Relaxed point defects in Zn2TeSe (P-4m2)

Each is one defect in a periodic cell, named by the atoms that it adds and removes. Nearby atoms may have rearranged, and its site needn't be the most stable one. Unless it was free, the lattice is the bulk crystal's, which may come from another functional.

Na in place of one Zn atom (NaSe24Te24Zn47, charge -1), relaxed in r2SCAN+rVV10:
96
Lattice="8.3044 0 -11.6941 4.1522 12.4567 -5.8471 8.3044 4.1522 11.6941" pbc="T T T"
Se 10.375 6.263 -14.611
Se 10.396 10.397 -14.624
Zn 10.38 8.332 -13.266
Zn 10.31 12.457 -13.234
Zn 14.608 12.455 -13.225
Te 8.318 8.303 -11.685
Te 12.46 8.306 -11.693
Te 12.458 12.468 -11.726
Te 8.273 12.426 -11.631
Zn 8.302 6.179 -10.175
Zn 12.424 6.22 -10.124
Zn 8.296 10.349 -10.09
Zn 12.467 10.397 -10.139
Zn 16.609 14.518 -10.117
Na 8.312 2.081 -9.744
Se 6.234 6.205 -8.767
Se 10.366 6.218 -8.764
Se 6.231 10.344 -8.757
Se 10.396 10.382 -8.771
Se 14.535 10.373 -8.762
Se 10.714 2.073 -8.616
Zn 6.153 4.138 -7.386
Zn 10.449 4.15 -7.378
Zn 6.225 8.272 -7.412
Zn 10.376 8.294 -7.43
Zn 14.521 8.301 -7.398
Zn 6.205 12.432 -7.417
Zn 10.373 12.462 -7.416
Zn 14.541 12.456 -7.417
Te 8.3 4.149 -5.876
Te 8.309 12.472 -5.854
Te 12.463 12.471 -5.854
Te 4.118 4.168 -5.779
Te 12.49 4.176 -5.777
Te 4.161 8.297 -5.836
Te 8.308 8.314 -5.846
Te 12.439 8.309 -5.837
Te 16.613 12.456 -5.847
Zn 4.138 2.07 -4.26
Zn 8.296 2.08 -4.295
Zn 8.306 6.225 -4.293
Zn 4.161 10.435 -4.332
Zn 8.3 10.406 -4.28
Zn 12.442 10.4 -4.286
Zn 16.605 10.385 -4.267
Zn 12.52 14.54 -4.27
Zn 16.638 14.546 -4.283
Zn 4.143 6.254 -4.247
Zn 12.479 6.254 -4.232
Se 2.077 2.077 -2.912
Se 6.229 2.079 -2.929
Se 10.37 2.073 -2.93
Se 6.239 6.235 -2.921
Se 10.373 6.235 -2.921
Se 14.536 6.237 -2.899
Se 6.225 10.394 -2.926
Se 10.374 10.387 -2.922
Se 14.511 10.399 -2.94
Se 10.484 14.535 -2.896
Se 14.576 14.536 -2.917
Zn 14.564 4.12 -1.57
Zn 2.044 4.179 -1.573
Zn 6.218 4.154 -1.569
Zn 10.387 4.152 -1.572
Zn 6.227 8.324 -1.578
Zn 10.378 8.311 -1.558
Zn 14.555 8.335 -1.564
Zn 10.398 12.456 -1.553
Zn 14.557 12.457 -1.566
Te 4.147 4.154 -0.008
Te 8.304 4.151 -0.005
Te 12.457 4.155 -0.014
Te 8.293 8.299 0.01
Te 12.449 8.289 -0.006
Te 16.606 8.298 -0.045
Te 12.479 12.435 0.007
Te 8.352 12.411 0.06
Zn 4.285 2.086 1.582
Zn 8.233 6.221 1.576
Zn 12.327 6.218 1.577
Zn 8.332 10.348 1.618
Zn 12.47 10.352 1.574
Zn 12.463 14.509 1.585
Se 6.183 6.222 2.944
Se 10.273 6.219 2.945
Se 10.374 14.501 2.922
Se 10.407 10.349 2.954
Se 14.209 6.221 3.065
Zn 6.233 4.15 4.31
Zn 10.385 4.148 4.298
Zn 10.379 8.28 4.308
Zn 10.399 12.437 4.292
Te 8.311 4.142 5.875
Te 8.289 8.299 5.863
Zn 8.302 6.223 7.447
Te 8.306 4.17 11.65
